Relaxed structures: R-3m HgIn(01-12) on Fm-3m Au(111)

4 cells of HgIn(01-12) on 10 of Au(111), with [01-1-1] along [1-21]; the film is strained by +4.6% and −1.0% in the plane and −2.0% along its normal. The learned potential PET-MAD placed the film on the substrate, for up to three pairs of terminations. DFT then relaxed up to 6 Å on each side of the interface, with the rest of the substrate held and the rest of the film rigid, and the same atoms of each slab alone.

The interface (50 Au, 20 Hg and 20 In atoms), relaxed in r2SCAN+rVV10:
90
Lattice="0 5.0357 0 -14.5368 0 0 0 0 38.4" pbc="T T F"
Au -14.535 1.676 7.541
Au -11.628 1.676 7.541
Au -8.721 1.676 7.541
Au -5.813 1.676 7.541
Au -2.906 1.676 7.541
Au -13.082 4.194 7.541
Au -10.174 4.194 7.541
Au -7.267 4.194 7.541
Au -4.36 4.194 7.541
Au -1.452 4.194 7.541
Au -13.083 2.514 9.969
Au -10.176 2.514 9.969
Au -7.268 2.514 9.969
Au -4.361 2.514 9.969
Au -1.454 2.514 9.969
Au -11.629 5.032 9.969
Au -8.722 5.032 9.969
Au -5.814 5.032 9.969
Au -2.907 5.032 9.969
Au 0 5.032 9.969
Au -13.083 0.839 12.34
Au -10.176 0.839 12.34
Au -7.268 0.839 12.34
Au -4.361 0.839 12.34
Au -1.454 0.839 12.34
Au -11.629 3.357 12.34
Au -8.722 3.357 12.34
Au -5.815 3.357 12.34
Au -2.907 3.357 12.34
Au 0 3.357 12.34
Au -14.533 1.649 14.704
Au -11.63 1.659 14.701
Au -8.71 1.7 14.694
Au -5.817 1.707 14.705
Au -2.914 1.691 14.692
Au -13.082 4.157 14.706
Au -10.164 4.197 14.695
Au -7.257 4.221 14.705
Au -4.374 4.218 14.698
Au -1.457 4.182 14.698
Au -2.91 0.032 17.074
Au -8.713 0.077 17.087
Au -5.812 0.142 17.143
Au -13.082 2.412 17.14
Au -10.181 2.518 17.079
Au -1.446 2.477 17.091
Au -7.271 2.647 17.131
Au -4.351 2.62 17.106
Au -0.001 4.943 17.114
Au -11.619 4.968 17.097
In -7.497 1.11 19.507
In -3.917 1.163 19.509
In -11.202 1.397 19.506
In -0.227 1.445 19.501
Hg -5.698 3.641 19.608
Hg -9.37 3.78 19.594
Hg -2.045 3.846 19.594
Hg -12.982 3.967 19.597
Hg -11.145 1.688 22.417
Hg -3.881 1.749 22.39
Hg -0.254 1.67 22.418
Hg -7.521 1.772 22.375
In -12.97 4.179 22.449
In -2.064 4.232 22.432
In -9.333 4.265 22.421
In -5.701 4.301 22.415
Hg -12.959 0.279 25.176
Hg -9.325 0.279 25.176
Hg -5.691 0.279 25.176
Hg -2.057 0.279 25.176
In -11.142 2.797 25.176
In -7.508 2.797 25.176
In -3.874 2.797 25.176
In -0.24 2.797 25.176
In -12.958 1.493 27.875
In -9.324 1.493 27.875
In -5.69 1.493 27.875
In -2.055 1.493 27.875
Hg -11.152 3.978 27.94
Hg -7.517 3.978 27.94
Hg -3.883 3.978 27.94
Hg -0.249 3.978 27.94
In -11.127 0.54 30.547
In -7.492 0.54 30.547
In -3.858 0.54 30.547
In -0.224 0.54 30.547
Hg -12.944 3.067 30.83
Hg -9.31 3.067 30.83
Hg -5.676 3.067 30.83
Hg -2.041 3.067 30.83

The strained slab of R-3m HgIn(01-12) alone (20 Hg and 20 In atoms), relaxed in r2SCAN+rVV10:
40
Lattice="0 5.0357 0 -14.5368 0 0 0 0 25.6" pbc="T T F"
Hg -12.993 2.539 7.162
Hg -9.357 2.542 7.163
Hg -5.726 2.542 7.163
Hg -2.091 2.537 7.163
In -11.173 0.05 7.475
In -7.534 0.05 7.479
In -3.905 0.047 7.474
In -0.269 0.043 7.478
Hg -11.13 1.603 10.073
Hg -7.498 1.603 10.075
Hg -3.861 1.6 10.073
Hg -0.229 1.603 10.072
In -12.946 4.085 10.1
In -9.314 4.089 10.098
In -5.675 4.082 10.1
In -2.045 4.085 10.099
Hg -12.954 0.23 12.8
Hg -9.32 0.23 12.8
Hg -5.685 0.23 12.8
Hg -2.051 0.23 12.8
In -11.137 2.748 12.8
In -7.503 2.748 12.8
In -3.868 2.748 12.8
In -0.234 2.748 12.8
In -12.953 1.444 15.499
In -9.318 1.444 15.499
In -5.684 1.444 15.499
In -2.05 1.444 15.499
Hg -11.146 3.929 15.564
Hg -7.512 3.929 15.564
Hg -3.878 3.929 15.564
Hg -0.244 3.929 15.564
In -11.121 0.491 18.171
In -7.487 0.491 18.171
In -3.853 0.491 18.171
In -0.219 0.491 18.171
Hg -12.939 3.018 18.454
Hg -9.305 3.018 18.454
Hg -5.67 3.018 18.454
Hg -2.036 3.018 18.454
